Relaxed surfaces of La5CsNi12Ge12 (P4/mmm)

Miller indices refer to the conventional cell with roughly a = 4.2 Å, c = 30.9 Å. A slab's termination, or an adsorbate's site, needn't be the most stable one. Unless it was free, the lattice is the bulk crystal's, which may come from another functional.

A (001) slab (2 Cs, 24 Ge, 10 La and 24 Ni atoms), relaxed in r2SCAN:
60
Lattice="5.9249 0 0 0 5.9249 0 0 0 47.7971" pbc="T T F"
Cs 2.962 0 8.529
Ni 0 0 10.608
Ni 2.962 2.962 10.608
Ge 1.412 1.551 11.572
Ge 4.513 1.551 11.572
Ge 1.412 4.374 11.572
Ge 4.513 4.374 11.572
Ni 2.962 0 12.71
Ni 0 2.962 12.96
La 0 0 14.05
La 2.962 2.962 14.05
Ge 2.962 0 15.204
Ge 0 2.962 15.347
Ni 1.518 1.445 16.495
Ni 4.407 1.445 16.495
Ni 1.518 4.48 16.495
Ni 4.407 4.48 16.495
Ge 0 0 17.599
Ge 2.962 2.962 17.599
La 0 2.962 18.926
La 2.962 0 18.986
Ge 0 0 20.304
Ge 2.962 2.962 20.304
Ni 1.476 1.487 21.427
Ni 4.449 1.487 21.427
Ni 1.476 4.438 21.427
Ni 4.449 4.438 21.427
Ge 2.962 0 22.539
Ge 0 2.962 22.558
La 0 0 23.899
La 2.962 2.962 23.899
Ge 2.962 0 25.239
Ge 0 2.962 25.258
Ni 1.487 1.476 26.37
Ni 4.438 1.476 26.37
Ni 1.487 4.449 26.37
Ni 4.438 4.449 26.37
Ge 0 0 27.493
Ge 2.962 2.962 27.493
La 0 2.962 28.811
La 2.962 0 28.871
Ge 0 0 30.198
Ge 2.962 2.962 30.198
Ni 1.445 1.518 31.302
Ni 4.48 1.518 31.302
Ni 1.445 4.407 31.302
Ni 4.48 4.407 31.302
Ge 2.962 0 32.45
Ge 0 2.962 32.593
La 0 0 33.747
La 2.962 2.962 33.747
Ni 2.962 0 34.837
Ni 0 2.962 35.087
Ge 1.551 1.412 36.225
Ge 4.374 1.412 36.225
Ge 1.551 4.513 36.225
Ge 4.374 4.513 36.225
Ni 0 0 37.189
Ni 2.962 2.962 37.189
Cs 0 2.962 39.269

A (101) slab (5 Cs, 60 Ge, 25 La and 60 Ni atoms), relaxed in r2SCAN:
150
Lattice="4.1896 0 0 0 31.6952 0 0 0 36.7869" pbc="T T F"
Ge 2.095 19.821 7.81
Ge 2.095 1.489 8.219
La 0 22.009 8.374
Ni 0 19.321 8.495
Ni 0 2.29 8.762
Ge 0 10.869 8.797
La 2.095 4.843 8.892
Ge 2.095 8.221 9.185
Ge 0 25.06 9.171
Ni 0 7.131 9.45
Ni 2.095 24.016 9.425
Ge 0 27.802 9.447
Cs 2.095 15.329 9.64
Ni 2.095 10.623 9.668
La 0 31.253 9.935
Ni 2.095 28.645 9.999
Ni 2.095 19.741 10.258
Ni 2.095 2.054 10.49
Ge 0 18.486 10.513
Ge 0 3.132 10.866
Ni 0 11.801 10.924
Ge 2.095 22.187 10.888
Ni 0 23.512 11.02
Ni 2.095 6.767 11.142
Ge 0 5.657 11.251
La 2.095 26.101 11.341
La 0 9.007 11.586
Ni 0 28.598 11.669
Ge 2.095 11.584 11.818
Ge 2.095 29.646 12.074
Ge 2.095 0.548 12.304
Ni 0 17.276 12.401
Ge 2.095 18.295 12.432
Ni 0 1.628 12.692
La 0 20.785 12.764
Ni 2.095 23.243 13.05
La 2.095 4.127 13.063
Ge 0 24.347 13.233
Ni 0 6.491 13.475
Ge 2.095 7.682 13.517
Ge 0 27.131 13.592
Ge 0 11.382 13.716
Ni 2.095 10.144 13.753
Ni 2.095 28.173 13.963
Cs 2.095 14.655 14.117
La 0 30.655 14.269
Ni 2.095 1.381 14.508
Ge 0 18.037 14.563
Ni 2.095 19.334 14.658
Ge 0 2.416 14.931
Ge 2.095 21.763 14.981
Ni 0 22.966 15.16
Ge 0 5.105 15.337
Ni 2.095 6.23 15.454
La 2.095 25.426 15.481
La 0 8.66 15.697
Ni 0 27.916 15.813
Ni 0 12.048 15.945
Ge 2.095 11.087 16.024
Ge 2.095 28.997 16.158
Ge 2.095 -0.001 16.49
Ni 0 16.838 16.564
Ge 2.095 17.791 16.574
Ni 0 1.04 16.89
La 0 20.244 16.912
La 2.095 3.486 17.151
Ni 2.095 22.697 17.228
Ge 0 23.802 17.367
Ni 0 5.974 17.525
Ge 2.095 7.18 17.662
Ge 0 26.484 17.712
Ni 2.095 9.601 17.967
Ge 0 10.885 18.002
Ni 2.095 27.568 18.066
Cs 2.095 14.186 18.393
La 0 30.034 18.393
Ni 2.095 0.805 18.721
Ge 0 17.488 18.785
Ni 2.095 18.772 18.82
Ge 0 1.888 19.074
Ge 2.095 21.192 19.125
Ni 0 22.399 19.262
Ge 0 4.57 19.42
Ni 2.095 5.675 19.559
La 2.095 24.887 19.635
La 0 8.128 19.875
Ni 0 27.332 19.897
Ge 2.095 10.581 20.213
Ni 0 11.534 20.223
Ge 2.095 28.374 20.297
Ge 2.095 31.07 20.629
Ni 0 16.324 20.842
Ge 2.095 17.285 20.763
Ni 0 0.456 20.974
La 0 19.713 21.09
La 2.095 2.946 21.306
Ni 2.095 22.142 21.333
Ge 0 23.268 21.45
Ni 0 5.407 21.627
Ge 2.095 6.609 21.806
Ge 0 25.956 21.856
Ni 2.095 9.039 22.129
Ge 0 10.335 22.223
Ni 2.095 26.991 22.279
La 0 29.413 22.518
Cs 2.095 13.718 22.67
Ni 2.095 0.199 22.824
Ni 2.095 18.228 23.034
Ge 0 16.99 23.071
Ge 0 1.241 23.195
Ge 2.095 20.69 23.27
Ni 0 21.881 23.311
Ge 0 4.025 23.554
Ni 2.095 5.129 23.737
La 2.095 24.246 23.724
La 0 7.587 24.023
Ni 0 26.745 24.095
Ge 2.095 10.077 24.355
Ni 0 11.097 24.386
Ge 2.095 27.824 24.483
Ge 2.095 30.422 24.713
Ge 2.095 16.788 24.969
Ni 0 31.47 25.118
La 0 19.365 25.201
La 2.095 2.271 25.446
Ge 0 22.715 25.536
Ni 2.095 21.606 25.645
Ni 0 4.86 25.767
Ge 2.095 6.185 25.899
Ni 0 16.571 25.863
Ge 0 25.241 25.921
Ge 0 9.886 26.274
Ni 2.095 26.319 26.297
Ni 2.095 8.631 26.529
Ni 2.095 31.423 26.787
La 0 28.815 26.851
Cs 2.095 13.044 27.147
Ni 2.095 17.75 27.119
Ge 0 0.571 27.34
Ni 0 21.241 27.337
Ni 2.095 4.356 27.362
Ge 0 3.313 27.616
Ge 2.095 20.152 27.602
La 2.095 23.53 27.895
Ge 0 17.504 27.99
Ni 0 26.083 28.025
Ni 0 9.052 28.292
La 0 6.364 28.413
Ge 2.095 26.884 28.567
Ge 2.095 8.552 28.977

A (115) slab (4 Cs, 48 Ge, 20 La and 48 Ni atoms), relaxed in r2SCAN with the first 47 atoms held:
120
Lattice="5.9249 0 0 2.9625 34.7339 0 0 0 27.6767" pbc="T T F"
Ni 2.962 5.711 11.757
La 5.925 20.161 12.02
Ge 2.962 27.112 12.022
Ni 2.962 13.366 12.091
Ni 1.481 17.304 12.31
Ni 4.444 17.304 12.31
Ge 2.962 0.214 12.441
La 5.925 14.464 12.609
Ge 2.962 21.377 12.593
Ge 1.481 4.197 12.681
Ge 4.444 4.197 12.681
Cs 5.925 7.892 12.785
Ge 1.481 11.587 12.89
Ge 4.444 11.587 12.89
La 5.925 1.32 12.962
Ge 5.925 29.141 12.978
Ge 2.962 15.57 13.13
Ni 4.444 33.214 13.261
Ni 7.406 33.214 13.261
Ni 2.962 2.417 13.48
Ge 5.925 23.405 13.549
La 2.962 30.357 13.551
Ni 2.962 10.073 13.814
Ni 4.444 27.493 13.839
Ni 7.406 27.493 13.839
Ge 5.925 17.675 14.123
La 2.962 24.627 14.125
Ge 5.925 31.579 14.128
Ni 5.925 4.447 14.437
Ni 4.444 21.761 14.411
Ni 7.406 21.761 14.411
La 2.962 18.898 14.699
Ge 5.925 25.849 14.701
Ni 5.925 12.103 14.771
Ni 1.481 16.04 14.99
Ni 4.444 16.04 14.99
Ge 2.962 33.684 15.12
La 2.962 13.2 15.288
Ge 5.925 20.114 15.272
Ge 1.481 2.933 15.36
Ge 4.444 2.933 15.36
Cs 2.962 6.628 15.465
La 2.962 0.057 15.642
Ge 1.481 10.324 15.57
Ge 4.444 10.324 15.57
Ge 2.962 27.877 15.658
Ge 5.925 14.307 15.81
Ge 5.925 25.886 8.173
Ge 5.925 20.202 8.704
La 2.962 27.199 8.738
Ni 4.662 29.909 8.837
Ni 7.188 29.909 8.837
La 2.962 21.486 9.3
Ni 5.925 6.76 9.354
Ni 4.667 24.336 9.362
Ni 7.182 24.336 9.362
Ge 5.925 28.14 9.469
Ni 5.925 14.531 9.741
Cs 2.962 9.432 9.75
La 2.962 16.05 9.838
Ge 5.925 1.465 9.88
Ge 1.577 5.348 9.949
Ge 4.348 5.348 9.949
Ni 4.681 18.642 9.932
Ni 7.169 18.642 9.932
Ge 1.751 13.109 10.042
Ge 4.174 13.109 10.042
Ge 5.925 22.496 9.992
La 2.962 2.488 10.255
Ge 2.962 30.407 10.292
Ge 5.925 16.744 10.48
Ni 5.925 3.68 10.729
La 5.925 31.732 10.726
Ni 4.258 34.528 10.847
Ni 7.592 34.528 10.847
Ge 2.962 24.714 10.859
Ni 5.925 11.939 11.029
Ni 4.404 28.746 11.218
Ni 7.445 28.746 11.218
Ge 2.962 18.983 11.442
La 5.925 25.884 11.531
Ge 2.962 32.722 11.485
Ni 4.386 23.02 11.748
Ni 7.464 23.02 11.748
Ni 4.393 31.974 15.917
Ni 7.457 31.974 15.917
Ni 5.925 1.117 16.055
La 5.925 29.096 16.129
Ge 2.962 22.293 16.205
Ni 5.925 8.699 16.278
Ni 4.401 26.192 16.499
Ni 7.449 26.192 16.499
Ge 2.962 16.586 16.786
Ni 4.227 20.442 16.807
Ni 7.623 20.442 16.807
Ge 2.962 30.267 16.804
La 5.925 23.328 16.896
Ni 2.962 2.608 17.211
Ni 1.678 14.747 17.386
Ni 4.247 14.747 17.386
La 5.925 17.592 17.416
Ge 2.962 24.568 17.373
Ni 2.962 10.829 17.506
Ge 5.925 32.485 17.74
La 5.925 12.046 17.988
Ge 2.962 18.884 17.997
Ge 1.205 1.413 18.135
Ge 4.72 1.413 18.135
Ge 1.32 9.141 18.158
Ge 4.605 9.141 18.158
Ge 5.925 26.745 18.181
Ni 4.678 30.592 18.32
Ni 7.172 30.592 18.32
Ge 2.962 13.056 18.358
La 2.962 33.2 18.403
Cs 5.925 5.091 18.488
Ni 5.925 34.724 18.46
Ni 2.962 7.821 18.778
La 2.962 27.782 18.862
Ge 5.925 28.944 19.425

A (115) slab (4 Cs, 48 Ge, 20 La and 48 Ni atoms), relaxed in r2SCAN with the first 47 atoms held:
120
Lattice="5.9249 0 0 2.9625 34.7339 0 0 0 28.4715" pbc="T T F"
La 5.925 6.373 12.075
Ge 5.925 34.194 12.09
Ge 2.962 20.623 12.243
Ni 1.481 3.534 12.373
Ni 4.444 3.534 12.373
Ni 2.962 7.471 12.592
La 5.925 0.676 12.664
Ge 5.925 28.459 12.662
Ni 2.962 15.126 12.926
Ni 4.444 32.547 12.951
Ni 7.406 32.547 12.951
Ge 2.962 1.898 13.24
Ge 5.925 22.729 13.235
La 2.962 29.68 13.238
Ni 5.925 9.501 13.549
Ni 4.444 26.814 13.524
Ni 7.406 26.814 13.524
La 2.962 23.951 13.812
Ge 5.925 30.902 13.814
Ni 5.925 17.156 13.883
Ni 4.444 21.094 14.102
Ni 7.406 21.094 14.102
Ge 5.925 4.004 14.233
La 2.962 18.254 14.401
Ge 5.925 25.167 14.385
Ge 1.481 7.987 14.473
Ge 4.444 7.987 14.473
Cs 2.962 11.682 14.577
Ge 1.481 15.377 14.682
Ge 4.444 15.377 14.682
La 2.962 5.11 14.754
Ge 2.962 32.931 14.77
Ge 5.925 19.36 14.922
Ni 1.481 2.27 15.053
Ni 4.444 2.27 15.053
Ni 5.925 6.208 15.272
Ge 2.962 27.195 15.341
La 5.925 34.147 15.343
Ni 5.925 13.863 15.606
Ni 4.444 31.283 15.631
Ni 7.406 31.283 15.631
Ge 5.925 0.635 15.92
Ge 2.962 21.465 15.915
La 5.925 28.417 15.917
Ni 2.962 8.237 16.229
Ni 4.444 25.551 16.204
Ni 7.406 25.551 16.204
Ni 5.925 11.771 8.61
Ge 5.925 6.522 8.999
Cs 2.962 14.521 8.972
Ge 1.653 10.442 9.184
Ge 4.272 10.442 9.184
La 2.962 7.518 9.342
Ge 5.925 0.682 9.371
Ni 5.925 8.759 9.818
La 2.962 1.984 9.947
Ge 2.962 29.694 9.949
Ni 1.282 4.829 9.974
Ni 4.643 4.829 9.974
Ni 5.925 17.017 10.379
Ge 2.962 24.011 10.488
La 5.925 30.981 10.54
Ge 5.925 2.986 10.575
Ni 4.226 33.857 10.559
Ni 7.624 33.857 10.559
Ni 2.962 10.881 11.078
La 5.925 25.285 11.089
Ni 4.227 28.13 11.13
Ni 7.623 28.13 11.13
Ge 2.962 32.003 11.16
Ni 2.962 18.437 11.423
Ge 2.962 5.265 11.548
Ge 1.48 9.239 11.734
Ge 4.445 9.239 11.734
La 5.925 19.606 11.697
Ni 4.236 22.464 11.684
Ni 7.614 22.464 11.684
Ge 2.962 26.282 11.738
Cs 5.925 13.034 11.864
Ge 1.5 16.676 11.987
Ge 4.425 16.676 11.987
La 5.925 22.699 16.421
Ge 2.962 29.628 16.514
Ni 2.962 15.883 16.577
Ni 4.447 19.866 16.747
Ni 7.403 19.866 16.747
Ge 2.962 2.875 16.895
La 5.925 16.962 16.98
Ge 1.33 6.764 17.145
Ge 4.595 6.764 17.145
Ge 2.962 23.895 17.072
Ni 1.709 0.988 17.432
Ni 4.216 0.988 17.432
La 5.925 3.786 17.424
Ge 1.496 14.139 17.428
Ge 4.429 14.139 17.428
Ge 5.925 31.831 17.423
Ge 2.962 18.122 17.548
Ni 2.962 5.137 17.556
Cs 5.925 10.158 18.034
Ge 5.925 26.103 17.992
Ni 4.663 29.981 18.03
Ni 7.186 29.981 18.03
La 2.962 32.86 18.05
Ni 2.962 12.467 18.061
Ge 5.925 20.434 18.546
Ni 4.662 24.252 18.584
Ni 7.188 24.252 18.584
La 2.962 27.111 18.621
Ge 5.925 34.152 18.628
Ni 4.645 18.585 19.103
Ni 7.205 18.585 19.103
La 2.962 21.392 19.201
Ge 5.925 28.413 19.205
Ni 5.925 14.671 19.352
La 2.962 15.977 19.825
Ge 5.925 22.701 19.765
Ge 1.678 13.062 19.898
Ge 4.247 13.062 19.898
Ge 5.925 16.919 20.091

A (100) slab (3 Cs, 36 Ge, 15 La and 36 Ni atoms), relaxed in r2SCAN with the first 30 atoms held:
90
Lattice="4.1896 0 0 0 31.4171 0 0 0 26.8539" pbc="T T F"
La 0 0 12.38
Ni 2.095 2.47 12.38
Ge 0 3.593 12.38
Ge 0 6.289 12.38
Ni 2.095 7.398 12.38
La 0 9.84 12.38
Ge 2.095 12.322 12.38
Ni 0 13.297 12.38
Ni 0 18.12 12.38
Ge 2.095 19.096 12.38
La 0 21.577 12.38
Ni 2.095 24.019 12.38
Ge 0 25.128 12.38
Ge 0 27.824 12.38
Ni 2.095 28.947 12.38
Ge 2.095 1.351 14.474
Ni 0 2.47 14.474
La 2.095 4.938 14.474
Ni 0 7.398 14.474
Ge 2.095 8.616 14.474
Ni 2.095 11.053 14.474
Ge 0 12.322 14.474
Cs 2.095 15.709 14.474
Ge 0 19.096 14.474
Ni 2.095 20.364 14.474
Ge 2.095 22.801 14.474
Ni 0 24.019 14.474
La 2.095 26.48 14.474
Ni 0 28.947 14.474
Ge 2.095 30.066 14.474
Ge 2.095 11.467 7.505
Ge 2.095 19.95 7.505
La 0 9.239 7.848
La 0 22.178 7.848
Ge 0 3.414 8.078
Ge 0 28.003 8.078
La 0 0 8.198
Ge 0 6.125 8.174
Ni 0 11.903 8.239
Ni 0 19.514 8.239
Ge 0 25.292 8.174
Ni 2.095 2.473 8.451
Ni 2.095 28.944 8.451
Ni 2.095 7.12 8.593
Ni 2.095 24.297 8.593
Cs 2.095 15.709 9.67
Ni 2.095 11.163 9.949
Ni 2.095 20.254 9.949
La 2.095 4.854 10.226
La 2.095 26.563 10.226
Ni 0 2.414 10.256
Ni 0 7.381 10.255
Ge 2.095 8.693 10.328
Ge 2.095 22.724 10.328
Ni 0 24.036 10.255
Ni 0 29.003 10.256
Ge 2.095 1.273 10.374
Ge 0 12.295 10.385
Ge 0 19.122 10.385
Ge 2.095 30.144 10.374
Ge 0 3.65 16.492
Ge 0 6.218 16.483
Ge 0 25.199 16.483
Ge 0 27.768 16.492
Ni 2.095 2.496 16.608
Ni 2.095 7.349 16.594
La 0 9.764 16.592
Ge 2.095 12.291 16.587
Ni 0 13.228 16.644
Ni 0 18.189 16.644
Ge 2.095 19.126 16.587
La 0 21.654 16.592
Ni 2.095 24.068 16.594
Ni 2.095 28.921 16.608
La 0 0 16.729
Ni 0 2.445 18.413
Ni 0 7.44 18.398
Ni 0 23.978 18.398
Ni 0 28.972 18.413
La 2.095 4.998 18.647
Ni 2.095 10.945 18.606
Ni 2.095 20.472 18.606
La 2.095 26.419 18.647
Ge 2.095 8.459 18.732
Ge 0 12.139 18.711
Ge 0 19.278 18.711
Ge 2.095 22.958 18.732
Ge 2.095 1.529 18.783
Ge 2.095 29.888 18.783
Cs 2.095 15.709 18.871

A (201) slab (5 Cs, 60 Ge, 25 La and 60 Ni atoms), relaxed in r2SCAN with the first 60 atoms held:
150
Lattice="4.1896 0 0 0 62.9738 0 0 0 27.6255" pbc="T T F"
Ge 2.095 39.805 11.738
La 0 9.539 11.819
Ni 2.095 42.237 11.9
Ge 2.095 12.015 11.985
Ni 0 12.989 12.049
Ge 0 43.502 11.985
Cs 2.095 46.882 12.21
Ni 0 17.801 12.37
Ge 2.095 18.775 12.435
Ge 0 50.261 12.435
Ni 2.095 51.527 12.52
La 0 21.251 12.6
Ge 2.095 53.958 12.682
Ni 2.095 23.687 12.763
Ge 0 24.794 12.837
Ni 0 55.174 12.763
La 2.095 57.629 12.926
Ge 0 27.484 13.016
Ni 2.095 28.604 13.091
Ni 0 60.091 13.091
Ge 2.095 61.208 13.165
Ge 2.095 0.93 13.345
La 0 31.069 13.255
Ni 0 2.047 13.419
Ni 2.095 33.534 13.419
Ge 0 34.654 13.494
La 2.095 4.509 13.583
Ni 0 6.964 13.747
Ge 0 37.344 13.673
Ni 2.095 38.451 13.747
Ge 2.095 8.179 13.828
La 0 40.887 13.91
Ni 2.095 10.61 13.99
Ge 0 11.876 14.075
Ge 2.095 43.363 14.075
Ni 0 44.337 14.14
Cs 2.095 15.256 14.3
Ge 0 18.635 14.525
Ni 0 49.149 14.46
Ge 2.095 50.122 14.525
Ni 2.095 19.901 14.61
La 0 52.598 14.69
Ge 2.095 22.332 14.772
Ni 0 23.547 14.853
Ni 2.095 55.034 14.853
Ge 0 56.141 14.927
La 2.095 26.003 15.017
Ge 0 58.831 15.106
Ni 0 28.464 15.181
Ni 2.095 59.951 15.181
Ge 2.095 29.582 15.255
La 0 62.416 15.345
Ge 2.095 32.277 15.435
Ni 2.095 1.907 15.509
Ni 0 33.394 15.509
Ge 0 3.028 15.584
La 2.095 35.856 15.674
Ge 0 5.718 15.763
Ni 2.095 6.825 15.837
Ni 0 38.311 15.837
Ge 2.095 19.945 7.628
La 0 22.147 8.125
Ni 0 19.458 8.33
Ge 0 25.236 8.656
Ge 0 27.948 8.737
Ni 2.095 24.217 9.005
Ge 2.095 1.447 9.095
La 0 31.318 9.085
Ni 2.095 28.866 9.173
Ge 0 34.769 9.196
La 2.095 4.881 9.443
Ge 0 37.679 9.379
Ni 0 2.293 9.512
Ni 2.095 33.812 9.493
Ge 2.095 8.358 9.613
Cs 2.095 15.623 9.701
La 0 41.096 9.735
Ge 2.095 43.397 9.718
Ni 2.095 38.531 9.844
Ni 0 7.313 9.86
Ni 2.095 10.828 9.885
Ge 0 12.071 9.894
Ni 0 44.305 9.89
Ni 2.095 20.093 10.087
Ni 0 49.793 10.242
Ge 2.095 50.716 10.155
Ge 0 18.943 10.45
La 0 52.974 10.514
Ge 2.095 22.532 10.632
Ni 0 23.844 10.646
Ge 0 56.403 10.686
La 2.095 26.374 10.79
Ge 0 59.127 10.869
Ni 0 28.81 10.976
Ni 2.095 55.486 11.007
La 0 62.684 11.021
Ge 2.095 29.938 11.172
Ni 2.095 2.224 11.328
Ge 2.095 32.486 11.333
Ni 0 33.646 11.297
Ni 2.095 60.007 11.263
La 2.095 36.106 11.361
Ge 0 3.364 11.495
Ni 0 38.576 11.605
Ge 0 5.932 11.661
Ni 2.095 7.077 11.658
Ge 2.095 39.622 15.862
La 0 9.199 16.019
Ge 0 43.2 16.062
Ge 2.095 11.709 16.202
Ni 0 12.66 16.284
Ni 2.095 42.041 16.429
Ni 0 17.583 16.628
Ge 2.095 18.521 16.631
Ge 0 50.052 16.629
Ni 2.095 51.27 16.648
Ni 0 54.758 16.697
La 0 21.044 16.807
Cs 2.095 46.523 16.808
Ge 0 24.594 16.934
Ge 2.095 53.734 16.897
Ni 2.095 23.456 16.971
Ge 0 27.155 17.106
La 2.095 57.336 17.06
Ni 0 59.941 17.054
Ni 2.095 28.307 17.275
Ni 0 1.653 17.361
Ni 2.095 33.443 17.356
Ge 2.095 60.849 17.425
Ni 2.095 37.969 17.505
Ge 2.095 0.717 17.616
La 0 30.843 17.597
La 2.095 4.247 17.73
Ni 0 6.802 17.736
Ge 0 34.32 17.762
Ge 0 36.95 17.863
Ge 2.095 7.779 18.077
Ni 2.095 10.252 18.126
Ni 0 42.708 18.188
Ge 0 11.457 18.285
La 0 40.024 18.369
Cs 2.095 14.988 18.71
Ni 2.095 19.728 18.737
Ge 0 18.535 18.764
Ni 0 23.241 18.761
Ge 2.095 42.238 18.884
Ge 2.095 22.195 19.027
Ni 0 28.231 19.083
La 2.095 25.631 19.171
Ge 2.095 29.069 19.507

A (114) slab (4 Cs, 48 Ge, 20 La and 48 Ni atoms), relaxed in r2SCAN with the first 51 atoms held:
120
Lattice="5.9249 0 0 0 33.5776 0 0 0 29.7797" pbc="T T F"
Ni 0 10.351 12.614
La 2.962 19.144 12.764
Ge 2.962 2.748 12.912
Ge 2.962 28.132 12.988
Ni 1.481 32.23 12.951
Ni 4.444 32.23 12.951
Ge 0 20.288 13.196
Ge 1.481 16.299 13.274
Ge 4.444 16.299 13.274
Cs 2.962 12.607 13.465
La 0 29.396 13.465
Ge 0 4.926 13.734
Ge 1.481 8.915 13.655
Ge 4.444 8.915 13.655
Ge 2.962 30.66 13.941
Ge 2.962 22.466 14.017
Ni 1.481 26.561 13.979
Ni 4.444 26.561 13.979
La 2.962 6.07 14.165
Ni 0 14.863 14.316
La 0 23.73 14.494
Ni 0 7.205 14.594
Ni 1.481 3.263 14.69
Ni 4.444 3.263 14.69
Ge 0 32.758 14.733
Ni 1.481 20.905 15.012
Ni 4.444 20.905 15.012
Ge 2.962 24.988 14.969
Ni 2.962 16.963 15.108
La 2.962 0.438 15.207
Ni 2.962 9.305 15.386
La 0 18.098 15.536
Ge 0 1.702 15.684
Ni 1.481 31.184 15.722
Ni 4.444 31.184 15.722
Ge 0 27.086 15.76
Ge 1.481 15.253 16.046
Ge 4.444 15.253 16.046
Ge 2.962 19.243 15.968
Cs 0 11.561 16.237
La 2.962 28.35 16.237
Ge 1.481 7.87 16.427
Ge 4.444 7.87 16.427
Ge 2.962 3.88 16.506
Ge 0 29.614 16.713
Ge 0 21.42 16.789
Ni 1.481 25.516 16.751
Ni 4.444 25.516 16.751
La 0 5.025 16.937
Ni 2.962 13.818 17.088
La 2.962 22.685 17.266
Ge 0 6.989 8.32
La 2.962 8.103 8.679
Ni 0 9.15 9.071
Ge 0 1.242 9.191
Ni 2.962 10.769 9.421
Ni 1.277 5.41 9.471
Ni 4.648 5.41 9.471
La 2.962 2.58 9.635
Ge 0 3.613 10.209
Ge 0 29.142 10.184
Cs 0 13.804 10.403
Ni 1.26 33.349 10.477
Ni 4.665 33.349 10.477
La 2.962 30.478 10.674
Ge 1.399 9.985 10.8
Ge 4.526 9.985 10.8
Ge 2.962 5.984 10.986
Ge 0 23.518 11.184
Ge 0 31.544 11.207
La 0 7.108 11.482
Ni 1.264 27.679 11.488
Ni 4.661 27.679 11.488
Ni 2.962 16.454 11.621
La 2.962 24.839 11.677
Ni 2.962 8.332 11.797
Ni 1.503 4.298 11.937
Ni 4.422 4.298 11.937
Ge 2.962 0.231 11.954
Ge 0 25.885 12.241
La 0 1.49 12.503
Ni 1.276 22.071 12.495
Ni 4.649 22.071 12.495
Ni 0 18.021 12.603
Ni 1.692 2.087 17.194
Ni 4.233 2.087 17.194
Ni 2.962 6.07 17.239
Ge 2.962 31.859 17.462
Ni 1.489 19.895 17.753
Ni 4.436 19.895 17.753
Ge 0 23.939 17.757
Ni 0 15.901 17.898
La 0 32.903 18.033
Ni 0 8.274 18.207
La 2.962 17.015 18.213
Ni 1.697 30.065 18.214
Ni 4.228 30.065 18.214
Ge 2.962 0.646 18.512
Ge 2.962 26.207 18.49
Ge 0 18.218 18.681
Ge 1.471 14.239 18.896
Ge 4.454 14.239 18.896
Ge 1.72 7.032 18.995
Ge 4.205 7.032 18.995
La 0 27.272 19.034
Ni 1.698 24.414 19.244
Ni 4.227 24.414 19.244
Ge 2.962 20.601 19.518
Ge 2.962 28.605 19.519
Ni 0 12.644 19.687
Cs 2.962 10.399 20.011
La 0 21.611 20.084
Ni 1.678 18.806 20.202
Ni 4.247 18.806 20.202
Ge 2.962 22.967 20.561
Ni 2.962 14.935 20.774
La 0 16.292 21.142
Ge 2.962 17.233 21.32
Ge 1.275 13.408 21.471
Ge 4.65 13.408 21.471

A (114) slab (4 Cs, 48 Ge, 20 La and 48 Ni atoms), relaxed in r2SCAN with the first 50 atoms held:
120
Lattice="5.9249 0 0 0 33.5776 0 0 0 29.2111" pbc="T T F"
Ni 0 8.26 12.369
La 2.962 17.053 12.519
Ge 2.962 0.657 12.667
Ge 2.962 26.041 12.743
Ni 1.481 30.139 12.706
Ni 4.444 30.139 12.706
Ge 1.481 14.208 13.029
Ge 4.444 14.208 13.029
Ge 0 18.197 12.951
Cs 2.962 10.516 13.22
La 0 27.305 13.22
Ge 1.481 6.824 13.41
Ge 4.444 6.824 13.41
Ge 0 2.835 13.489
Ni 1.481 24.471 13.734
Ni 4.444 24.471 13.734
Ge 2.962 28.569 13.696
Ge 2.962 20.375 13.772
La 2.962 3.979 13.92
Ni 0 12.772 14.071
La 0 21.639 14.249
Ni 0 5.114 14.348
Ni 1.481 1.172 14.445
Ni 4.444 1.172 14.445
Ge 0 30.667 14.488
Ge 2.962 22.897 14.723
Ni 1.481 18.814 14.766
Ni 4.444 18.814 14.766
Ni 2.962 14.872 14.863
La 2.962 31.925 14.962
Ni 2.962 7.214 15.14
La 0 16.007 15.291
Ge 0 33.189 15.439
Ge 0 24.995 15.515
Ni 1.481 29.093 15.477
Ni 4.444 29.093 15.477
Ge 2.962 17.152 15.722
Ge 1.481 13.162 15.801
Ge 4.444 13.162 15.801
Cs 0 9.47 15.991
La 2.962 26.259 15.991
Ge 1.481 5.779 16.182
Ge 4.444 5.779 16.182
Ge 2.962 1.789 16.26
Ge 0 19.329 16.544
Ni 1.481 23.425 16.506
Ni 4.444 23.425 16.506
Ge 0 27.523 16.468
La 0 2.934 16.692
Ni 2.962 11.727 16.842
Ge 2.962 22.406 8.209
Ni 1.252 26.257 8.533
Ni 4.673 26.257 8.533
La 0 23.661 8.622
Ge 2.962 24.861 9.157
Ni 1.719 20.963 9.56
Ni 4.205 20.963 9.56
Ni 2.962 16.818 9.725
La 0 18.356 9.665
Ni 2.962 9.118 9.871
Cs 0 11.754 10.052
Ge 1.205 15.431 10.191
Ge 4.72 15.431 10.191
Ge 2.962 19.11 10.232
Ge 0 27.196 10.176
La 2.962 28.393 10.355
Ge 1.363 7.78 10.565
Ge 4.562 7.78 10.565
Ge 2.962 3.934 10.824
Ge 0 21.447 11.027
Ni 1.526 25.513 10.993
Ni 4.399 25.513 10.993
Ge 0 29.618 10.966
La 0 4.958 11.119
Ni 2.962 14.3 11.167
Ni 2.962 6.208 11.505
La 2.962 22.718 11.529
Ge 2.962 31.736 11.807
Ni 1.632 2.344 11.883
Ni 4.292 2.344 11.883
Ge 0 23.963 11.933
Ni 1.462 19.825 12.011
Ni 4.463 19.825 12.011
La 0 33.02 12.079
Ni 0 15.979 12.224
Ni 2.962 4.007 16.987
La 2.962 20.544 17.132
Ni 1.501 0.161 17.2
Ni 4.424 0.161 17.2
Ni 1.33 17.642 17.328
Ni 4.595 17.642 17.328
Ge 2.962 29.601 17.278
Ge 0 21.828 17.404
Ni 0 13.778 17.706
La 0 30.846 17.683
Ni 0 5.686 18.044
La 2.962 15.028 18.092
Ge 2.962 23.946 18.245
Ni 1.437 28.051 18.218
Ni 4.488 28.051 18.218
Ge 2.962 32.117 18.184
Ge 0 16.052 18.387
Ge 1.599 12.207 18.646
Ge 4.326 12.207 18.646
La 0 25.171 18.856
Ge 0 0.876 18.979
Ge 1.758 4.555 19.02
Ge 4.167 4.555 19.02
Ge 2.962 26.368 19.035
Cs 2.962 8.232 19.159
Ni 0 10.868 19.34
La 2.962 1.63 19.546
Ni 0 3.168 19.486
Ni 1.243 32.601 19.651
Ni 4.682 32.601 19.651
Ge 0 28.703 20.054
La 2.962 29.903 20.589
Ni 1.711 27.307 20.678
Ni 4.214 27.307 20.678
Ge 0 31.157 21.002
